Relaxed structures: Fm-3m LaSe(100) on I-4 ZnIn2Te4(100)

4 cells of LaSe(100) on 1 of ZnIn2Te4(100), with [001] along [010]; the film is strained by +1.8% and +1.1% in the plane and −0.3% along its normal. The learned potential PET-MAD placed the film on the substrate, for up to three pairs of terminations. DFT then relaxed up to 6 Å on each side of the interface, with the rest of the substrate held and the rest of the film rigid, and the same atoms of each slab alone.

The interface (16 In, 16 La, 16 Se, 32 Te and 8 Zn atoms), relaxed in r2SCAN+rVV10:
88
Lattice="6.1529 0 0 0 12.3832 0 0 0 50.4" pbc="T T F"
Te 4.676 10.902 6.898
Te 1.627 7.568 6.964
In 0.036 9.179 8.468
Zn 2.68 6.663 9.057
In 3.502 11.873 9.111
Te 1.449 4.566 10.046
Te 4.843 1.67 10.176
Te 4.487 7.923 10.407
Te 1.483 10.669 10.503
Zn 0.001 0.03 11.84
In 3.058 3.113 11.835
In 6.142 6.186 11.839
Te 4.524 10.746 13.141
Te 1.766 7.829 13.278
Te 1.31 1.637 13.46
Te 4.705 4.555 13.596
In 3.076 0 14.907
Zn 3.076 6.192 14.907
In 0 9.287 14.907
Te 1.447 4.555 16.217
Te 4.843 1.637 16.354
Te 4.387 7.829 16.536
Te 1.629 10.746 16.673
Zn 0 0 17.983
In 3.076 3.096 17.983
In 0 6.192 17.983
Te 4.524 10.746 19.294
Te 1.766 7.829 19.431
Te 1.31 1.637 19.612
Te 4.705 4.555 19.749
In 3.076 0 21.06
Zn 3.076 6.192 21.06
In 0 9.287 21.06
Te 1.447 4.555 22.37
Te 4.843 1.637 22.507
Te 4.387 7.829 22.689
Te 1.629 10.746 22.826
Zn 0 0 24.136
In 3.076 3.096 24.136
In 0 6.192 24.136
Te 4.524 10.746 25.447
Te 1.766 7.829 25.584
Te 1.31 1.637 25.765
Te 4.705 4.555 25.902
In 6.062 9.17 27.2
In 3.009 12.291 27.16
Zn 3.089 6.197 27.27
Te 4.713 1.724 28.435
Te 1.311 4.857 28.681
Te 4.431 7.783 28.939
Te 1.59 10.635 28.975
Zn 0.237 0.307 29.697
In 3.002 3.228 30.116
In 0.516 6.881 30.785
Te 1.605 1.298 31.65
Te 4.786 4.594 31.727
La 0.003 2.764 34.111
Se 3.176 8.931 34.213
La 3.233 5.84 34.257
La 0.108 8.872 34.282
La 2.994 12.031 34.28
Se 6.049 11.961 34.344
Se 3.097 2.737 34.532
Se 0.202 5.85 34.506
Se 0.049 2.706 37.25
Se 3.164 5.811 37.3
Se 0.061 8.898 37.288
Se 3.103 12.005 37.294
La 3.141 8.919 37.374
La 0.025 11.978 37.403
La 3.127 2.709 37.465
La 0.086 5.814 37.46
La 0.058 2.709 40.411
Se 3.133 2.708 40.372
Se 0.057 5.804 40.372
La 3.135 5.805 40.411
La 0.058 8.901 40.411
Se 3.133 8.899 40.372
Se 0.057 11.995 40.372
La 3.135 11.997 40.411
La 3.131 2.711 43.258
La 0.054 5.807 43.258
La 3.131 8.902 43.258
La 0.054 11.998 43.258
Se 0.056 2.711 43.542
Se 3.132 5.807 43.542
Se 0.056 8.903 43.542
Se 3.132 11.998 43.542

The strained slab of Fm-3m LaSe(100) alone (16 La and 16 Se atoms), relaxed in r2SCAN+rVV10:
32
Lattice="6.1529 0 0 0 12.3832 0 0 0 22.4" pbc="T T F"
Se 3.146 2.689 6.546
Se 0.07 5.785 6.545
Se 3.147 8.881 6.548
Se 0.07 11.976 6.549
La 0.068 2.69 6.835
La 3.146 5.786 6.834
La 0.07 8.88 6.835
La 3.144 11.976 6.835
Se 0.069 2.686 9.722
La 3.145 2.686 9.678
La 0.074 5.785 9.677
Se 3.149 5.78 9.722
Se 0.071 8.877 9.723
La 3.148 8.877 9.675
La 0.072 11.973 9.676
Se 3.147 11.973 9.722
La 0.072 2.685 12.724
Se 3.147 2.683 12.685
Se 0.071 5.779 12.685
La 3.149 5.78 12.724
La 0.072 8.876 12.724
Se 3.147 8.875 12.685
Se 0.071 11.971 12.685
La 3.149 11.972 12.724
La 3.145 2.686 15.571
La 0.068 5.782 15.571
La 3.145 8.878 15.571
La 0.068 11.974 15.571
Se 0.07 2.686 15.855
Se 3.146 5.782 15.855
Se 0.07 8.878 15.855
Se 3.146 11.974 15.855
